Relaxed point defects in LaRbCO4 (P-6m2)

Each is one defect in a periodic cell, named by the atoms that it adds and removes. Nearby atoms may have rearranged, and its site needn't be the most stable one. Unless it was free, the lattice is the bulk crystal's, which may come from another functional.

One interstitial He atom (C3HeLa3O12Rb3), relaxed in r2SCAN with the lattice free:
22
Lattice="5.3774 0.0005 4.5667 -2.6885 4.6562 4.5672 -2.6888 -4.6557 4.5668" pbc="T T T"
O -0.032 0.09 2.233
O -1.634 -2.09 4.514
La -0.062 0.104 4.518
O -1.175 2.565 4.454
O 1.513 -2.091 4.582
C 2.627 -1.447 4.592
O 2.627 -0.16 4.583
Rb -0.064 -3.023 6.8
O -0.061 0.139 6.801
Rb -2.73 1.669 6.8
Rb 2.609 1.668 6.801
He -0.058 3.225 6.801
O -1.635 -2.089 9.021
C -2.75 -1.446 9.01
O -2.751 -0.159 9.018
La 2.628 -4.548 9.083
O 1.513 -2.09 9.085
C 2.628 -1.446 9.083
O 2.627 -0.158 9.084
La -0.06 0.105 9.084
O 1.054 2.566 9.149
O -0.091 0.089 11.367
